Relaxed structures from a DFT study of an O vacancy near the interface of amorphous HfO2 on amorphous In3GaZn2O8

They can include metastable forms and reference structures, such as a clean host or a free molecule. Learned potentials proposed many of the starting structures, and made any amorphous part.

A periodic cell (Ga20Hf80In60O319Zn40, charge +2), relaxed in HSE06:
519
Lattice="11 11 0 -11 11 0 0 0 26.6804" pbc="T T T"
O -5.788 14.366 0.047
O 4.338 5.882 0.33
In 1.696 9.272 0.258
O 4.346 16.758 0.331
In 1.736 20.228 0.264
O -5.944 10.969 0.51
O 5.041 11.058 0.54
O -7.508 8.272 0.733
O 3.463 8.342 0.721
Ga 0.817 15.075 0.745
Ga 0.838 4.084 0.758
O -0.487 5.406 0.926
In -1.363 12.82 0.942
O -0.514 16.383 0.906
In -1.355 1.831 0.952
O 0.393 7.809 1.124
Zn -5.987 12.78 1.137
Zn 5.071 12.913 1.117
O 0.448 18.746 1.099
O -3.966 5.293 1.438
Zn -4.102 7.373 1.419
Zn 6.918 7.464 1.44
O -3.951 16.389 1.408
O -3.593 9.69 1.481
O 7.443 9.678 1.47
O -2.153 7.358 1.571
O -2.114 18.382 1.597
In -1.402 9.401 1.781
In -1.377 20.412 1.795
O 0.62 2.588 1.922
O 0.691 10.241 1.896
In 1.906 11.966 1.917
O 0.586 13.595 1.907
O 0.703 21.18 1.9
O 1.943 5.089 1.956
In -6.145 9.501 1.982
In 4.82 9.56 1.966
In -9.112 11.916 1.967
Zn -5.235 15.109 2.029
O 1.939 16.056 1.961
In 3.639 6.579 2.115
In 3.662 17.515 2.107
Zn -3.787 11.422 2.342
Zn 7.216 11.417 2.293
In -2.095 5.263 2.356
Ga 0.718 6.47 2.398
O 3.561 13.174 2.443
O -4.561 13.275 2.448
In -2.12 16.272 2.35
Ga 0.739 17.446 2.404
O -1.761 11.412 2.451
O 9.252 11.417 2.489
O -7.454 13.103 2.496
O 6.457 13.294 2.514
Zn 5.948 15.14 2.489
O -1.805 3.202 2.77
O -5.616 7.609 2.772
O 5.364 7.673 2.755
O -1.832 14.224 2.785
O 3.091 10.442 2.942
O -7.891 10.385 2.961
Zn 3.053 3.834 3.235
O 4.637 5.038 3.331
O 2.091 7.38 3.28
Zn 3.002 14.827 3.28
O 2.119 18.335 3.294
O 4.595 16.036 3.472
O -5.266 10.69 3.575
O 5.754 10.731 3.552
O -0.519 5.998 3.659
In 1.497 9.276 3.68
O -0.495 16.936 3.653
In 1.53 20.227 3.714
O -0.774 9.125 3.883
Zn -6.831 11.818 3.934
Zn 4.196 11.872 3.858
Zn -3.333 13.54 3.904
O -0.725 20.087 3.906
In 0.035 3.291 4.001
Zn 7.793 13.421 3.96
In -0.021 14.398 4.007
O -3.112 5.609 4.242
O 0.716 1.216 4.327
O 0.623 12.328 4.328
O -3.071 16.631 4.269
In 9.947 11.111 4.525
In -1.085 11.154 4.486
In 5.773 6.542 4.581
In -1.782 18.384 4.637
O 1.866 3.983 4.716
In -5.246 6.564 4.678
In -1.784 7.399 4.652
O 7.264 8.096 4.824
O -3.035 11.706 4.846
O 1.833 15.012 4.775
O -3.743 8.075 4.905
O 8.007 11.652 4.931
In -4.405 9.917 5.314
In 6.595 9.916 5.304
O 3.44 12.321 5.524
O -1.196 3.603 5.624
O 3.809 6.899 5.659
O 1.804 9.353 5.737
O -7.448 12.254 5.659
O -3.971 14.128 5.665
O 7.06 14.066 5.671
O -1.216 14.694 5.682
O 3.824 17.929 5.709
Ga -2.904 4.618 5.832
O -9.157 9.334 5.785
Ga -2.925 15.668 5.886
In 2.572 5.253 6.175
In 1.493 12.067 6.243
In 2.619 16.264 6.223
O 4.702 9.697 6.324
In -9.421 11.946 6.284
O -4.676 16.563 6.325
O -4.689 5.471 6.353
O -1.086 7.879 6.538
Ga 3.3 8.466 6.479
O -6.219 9.691 6.472
O -0.418 11.042 6.531
O 10.624 10.96 6.534
Ga -7.65 8.488 6.567
O -1.127 18.792 6.558
In -3.347 12.429 6.806
Ga 4.23 11.392 6.914
In 7.61 12.394 6.917
Zn -5.513 14.596 6.882
Zn 5.499 14.566 6.868
Zn 0.262 9.188 6.968
Zn 0.246 20.093 6.95
Ga -6.643 11.401 7.123
O 7.409 10.332 7.19
O -3.523 10.373 7.151
O -2.175 5.235 7.438
O 5.555 12.544 7.404
O 3.812 4.277 7.468
O 0.995 5.436 7.458
O -5.325 12.609 7.544
O 3.829 15.238 7.507
O 1.028 16.464 7.503
In -0.421 3.875 7.646
In -0.395 14.937 7.642
O -2.231 16.185 7.593
O 0.846 2.138 7.913
Ga -1.796 6.953 7.908
O 2.705 11.279 7.923
O 0.794 13.2 7.946
O -8.226 11.206 8.014
Ga -1.897 17.968 7.967
O -1.949 2.251 8.074
Zn 6.15 6.176 8.09
O -2.029 13.262 8.107
Zn -4.597 5.978 8.173
O 2.734 8.111 8.21
O 2.802 19.069 8.283
In 10.284 11.538 8.568
In -0.719 11.609 8.592
O -3.412 7.476 8.71
O 7.493 7.526 8.731
O 6.34 15.02 8.825
O -4.763 15.197 8.769
O 0.419 20.696 8.844
Zn 1.468 6.67 8.92
O 0.402 9.777 8.883
In -3.959 9.506 8.97
Zn 1.473 17.68 8.981
In 7.008 9.689 9.09
O -0.556 6.973 9.274
Zn 2.16 12.892 9.32
O -0.601 17.971 9.295
Zn 5.421 12.293 9.413
Zn -8.853 12.861 9.357
In 4.223 4.451 9.529
In 2.59 9.764 9.536
In -2.974 14.639 9.544
In -8.529 9.717 9.57
O 4.969 10.364 9.59
O -5.65 10.593 9.58
Zn -5.321 12.524 9.589
In 4.315 15.434 9.55
O 9.016 9.996 9.744
O -2.053 10.126 9.679
In -2.98 3.281 9.751
O -0.978 4.18 9.78
O -5.699 6.378 9.816
O 5.172 6.468 9.789
O 7.279 12.148 9.758
O -7.002 13.426 9.883
O 3.985 13.421 9.889
O -0.963 15.2 9.87
O 2.605 5.639 10.243
Ga -0.483 8.762 10.26
O 2.669 16.642 10.261
Ga -0.544 19.778 10.267
O -0.596 1.14 10.53
O -3.676 12.97 10.512
O -0.727 12.308 10.585
O 1.328 8.057 10.717
O 2.224 11.436 10.723
O 1.294 19.032 10.743
Ga -1.193 5.861 10.756
O -8.727 11.4 10.774
Ga -1.172 16.915 10.809
In 6.941 7.026 10.884
In -3.992 7 11.013
O -4.307 9.014 11.143
O 6.633 9.04 11.149
In 3.802 18.165 11.096
O 1.631 2.93 11.167
O -2.971 5.24 11.181
In 3.702 7.168 11.159
In -2.523 11.458 11.228
O 1.686 13.973 11.172
O -2.977 16.239 11.222
O -1.805 7.661 11.279
O -7.331 9.146 11.342
In 8.527 11.511 11.292
O -1.877 18.625 11.305
Ga -5.761 10.13 11.484
In -0.403 2.982 11.572
O 3.546 9.145 11.572
Ga 5.153 10.09 11.553
In -0.309 14.083 11.619
O -2.507 2.649 11.769
Zn -10.273 11.346 11.893
Zn 0.698 11.412 11.875
In -7.468 12.877 11.913
In 3.542 12.883 11.914
O 4.001 4.025 12.105
In 1.999 4.745 12.104
O -0.252 9.712 12.056
O 4.076 15.034 12.102
In 2.09 15.774 12.139
O -0.26 20.648 12.101
O -0.142 5.203 12.158
O -0.109 16.219 12.18
O 5.386 11.84 12.253
O -5.615 11.853 12.254
O -5.62 6.728 12.537
O 5.375 6.69 12.497
In 1.302 8.339 12.788
In 1.258 19.293 12.819
Zn -2.94 4.167 12.912
O -2.955 10.694 13.039
O 2.57 6.579 13.147
In -1.899 8.764 13.069
O 8.035 10.577 13.054
O -0.286 12.603 13.143
In -1.948 19.702 13.082
O -0.2 1.497 13.173
Zn -3.067 16.127 13.196
O 2.556 17.587 13.189
Ga 4.923 5.047 13.264
Ga 4.996 16.07 13.273
O 2.55 11.951 13.518
O -8.404 11.989 13.569
O -5.811 9.826 13.654
O 5.247 9.785 13.679
O -0.315 7.492 13.837
O 6.407 15.077 13.812
O -4.575 15.154 13.785
O 1.247 14.896 13.941
O -3.273 18.302 13.913
O -0.36 18.451 13.875
O 1.214 3.917 13.953
Zn 5.882 7.948 13.964
Zn -5.137 8.035 13.977
O -3.283 7.679 14.05
Hf -4.678 11.406 14.219
Hf 6.343 11.393 14.233
Zn 3.391 10.34 14.308
Zn -7.63 10.36 14.337
O -1.793 4.568 14.416
Hf -0.035 5.574 14.364
O -1.727 15.522 14.404
Hf 0.019 16.55 14.413
O 2.235 8.76 14.632
O 2.229 19.758 14.634
Hf 1.186 2.022 14.697
Zn -1.236 11.742 14.748
Zn 9.794 11.715 14.742
Hf 1.191 12.993 14.71
O 4.3 5.288 15.001
O 4.317 16.296 14.994
O -5.79 12.946 15.088
O 5.197 12.917 15.098
Hf 3.123 6.994 15.34
O 0.483 10.943 15.34
O -10.508 10.938 15.398
O -2.957 11.453 15.395
O 8.061 11.464 15.389
Hf 3.139 17.998 15.351
Zn -2.724 6.719 15.575
O -0.552 2.425 15.689
O 4.913 7.948 15.659
O -6.106 7.971 15.673
O -0.533 13.42 15.697
Zn -2.673 17.754 15.666
O 1.477 5.91 15.805
Hf -5.173 14.903 15.774
Hf 5.821 14.897 15.784
O 1.505 16.891 15.847
O -0.997 5.957 16.237
O -5.175 10.768 16.175
O 5.843 10.758 16.177
O -8.532 13.387 16.232
O 2.456 13.382 16.222
O -7.889 10.726 16.288
O 3.109 10.725 16.255
O -0.977 16.941 16.257
Hf -1.738 3.867 16.441
O -4.059 5.457 16.388
O -3.514 13.817 16.387
O 7.483 13.815 16.395
O -4.05 16.465 16.396
Hf -1.733 14.847 16.461
Hf -9.626 9.746 16.701
Hf 1.37 9.734 16.67
Hf -6.667 12.226 16.848
Hf 4.334 12.209 16.851
O 7.658 8.009 16.999
O -3.359 7.953 17.05
O 2.468 7.844 17.223
Hf -5.192 8.941 17.205
Hf 5.796 8.941 17.199
Hf -3.222 11.932 17.327
Hf 7.787 11.938 17.329
O -6.319 14.405 17.346
O 4.649 14.395 17.339
O 2.476 18.84 17.25
O -0.206 8.301 17.371
O -0.211 19.298 17.386
O 0.14 4.131 17.594
Hf 0.644 6.424 17.636
O 0.147 15.124 17.607
O -1.533 10.706 17.661
O 9.469 10.71 17.678
Hf 0.662 17.435 17.673
Hf 2.015 3.33 17.913
Hf 2.027 14.332 17.913
O -2.357 4.677 18.211
O -1.749 13.105 18.226
O -2.363 15.669 18.218
O -1.758 2.101 18.254
Hf -1.959 8.824 18.339
O -5.061 12.279 18.324
O 5.945 12.277 18.32
Hf -3.915 6.032 18.353
O -5.689 7.402 18.433
O 5.325 7.399 18.437
O 1.29 10.688 18.45
Hf -3.934 17.015 18.37
Hf -1.959 19.835 18.354
O -6.506 9.904 18.529
O 4.488 9.905 18.52
O -3.783 10.038 18.512
O 7.211 10.029 18.519
O -9.713 10.691 18.484
O 2.188 5.199 18.703
O -7.637 12.904 18.683
O 3.364 12.89 18.671
O 2.189 16.196 18.72
O 0.897 2.155 19.127
O 0.909 13.149 19.123
Hf -0.513 0.592 19.242
Hf -0.506 11.583 19.219
O 5.98 15.817 19.32
Hf -0.942 3.701 19.439
Hf -7.367 8.161 19.411
Hf 3.646 8.163 19.437
Hf 5.244 14.005 19.45
Hf -0.941 14.697 19.443
O -5.017 15.809 19.354
O -0.3 5.9 19.502
O -2.644 7.207 19.493
Hf -5.764 13.994 19.464
O -0.309 16.898 19.508
O -2.658 18.205 19.478
O 1.515 18.735 19.742
O 1.536 7.742 19.753
O -0.969 9.504 19.983
Hf -5.107 10.705 20.033
Hf 5.897 10.71 20.032
O -0.98 20.508 20.004
Hf -8.498 11.696 20.104
Hf 2.5 11.695 20.092
O -4.167 13.449 20.509
O 6.828 13.452 20.511
Hf 1.544 5.799 20.638
Hf 1.537 16.797 20.649
O -1.162 1.968 20.713
O -2.284 4.522 20.726
O 3.643 6.56 20.675
O -8.28 9.731 20.746
O 4.517 12.049 20.721
O -6.479 12.051 20.731
O -1.162 12.958 20.686
O -2.282 15.524 20.733
O 3.631 17.576 20.669
O 2.721 9.738 20.753
O -5.93 9.033 20.906
O 5.065 9.039 20.904
O 0.495 4.014 21.033
O -10.357 11.209 21.009
O 0.639 11.202 20.991
O 0.49 15.009 21.033
Hf -1.689 6.358 21.14
O 4.3 14.699 21.146
Hf -1.694 17.367 21.137
Hf 0.713 9.09 21.192
O -6.682 14.697 21.186
Hf 0.716 20.093 21.196
O -3.677 10.639 21.376
O 7.323 10.651 21.379
O -8.689 12.944 21.731
O 2.303 12.937 21.717
O 0.123 6.993 21.876
O 0.114 17.999 21.877
Hf -3.519 14.509 21.992
Hf 7.498 14.497 21.999
Hf 0.328 2.17 22.09
O -2.955 7.61 22.096
Hf 0.317 13.157 22.075
O -2.95 18.639 22.085
Hf 4.403 16.499 22.235
Hf 4.391 5.498 22.27
O -4.581 5.213 22.39
O -4.586 16.234 22.391
O 2.26 5.636 22.544
O 2.262 16.646 22.542
Hf -7.091 9.135 22.603
Hf 3.902 9.168 22.613
Hf -2.786 9.523 22.656
Hf 8.231 9.55 22.662
Hf -6.837 13.158 22.681
Hf 4.159 13.163 22.652
O 1.97 8.573 22.826
O -0.768 9.4 22.785
O 1.971 19.566 22.819
O -0.755 20.424 22.799
O -2.131 5.369 23.076
O -6.797 11.033 23.123
O 4.223 11.061 23.124
O -2.136 16.395 23.076
O -2.084 13.634 23.245
O -2.099 2.631 23.285
O -6.19 7.371 23.274
O 4.81 7.407 23.277
O -4.795 13.367 23.258
O 6.202 13.372 23.258
O 4.042 15.057 23.633
O 0.622 0.696 23.732
O 0.596 11.688 23.709
O -6.935 15.052 23.69
O 0.432 3.263 23.827
Hf -3.729 6.591 23.804
Hf 1.355 6.875 23.826
O 0.435 14.263 23.808
Hf -3.733 17.619 23.782
Hf 1.36 17.876 23.832
O -2.37 10.916 24.218
O -3.716 8.656 24.26
O 7.308 8.668 24.257
O 8.636 10.931 24.254
Hf -1.27 15.219 24.529
Hf -1.278 4.23 24.559
Hf -3.429 12.691 24.645
O -7.76 12.824 24.593
O 3.212 12.846 24.559
Hf -0.484 10.254 24.677
Hf 7.543 12.719 24.678
Hf -0.466 21.267 24.695
O -7.252 9.184 24.848
O 3.74 9.243 24.847
O -0.054 5.923 24.917
O -4.862 11.22 24.94
O 6.151 11.205 24.947
O -0.068 16.924 24.903
O -5.231 5.802 25.005
O 5.755 5.837 24.997
O 2.829 6.327 25.041
O 2.817 17.307 25.052
O 0.588 8.517 25.239
O 0.605 19.519 25.24
Hf 1.188 1.922 25.27
Hf -6.873 11.097 25.262
Hf 4.142 11.153 25.274
Hf 1.172 12.907 25.252
O -2.98 14.518 25.438
O -2.95 3.515 25.497
O -2.571 6.25 25.479
O -2.592 17.268 25.487
Hf -6.495 7.382 25.6
Hf 4.501 7.45 25.594
Hf 3.845 15.33 25.601
Hf 3.862 4.412 25.655
Hf -3.713 9.907 26.086
Hf 7.325 9.914 26.071
O -0.133 0.591 26.2
O -0.392 3.138 26.22
O -1.709 9.162 26.214
O -0.14 11.569 26.18
O -0.418 14.122 26.19
O -1.677 20.161 26.221
O 2.173 3.549 26.273
Zn -4.249 4.676 26.316
O 2.152 14.517 26.277
Zn -4.099 15.841 26.255
Hf -0.973 7.122 26.364
O 5.271 14.174 26.375
Hf -0.956 18.119 26.369
O 6.059 8.342 26.544
O -8.605 11.287 26.526
O 2.383 11.325 26.505
O -4.938 8.291 26.555
O -3.024 11.969 26.588
O 7.966 11.971 26.634
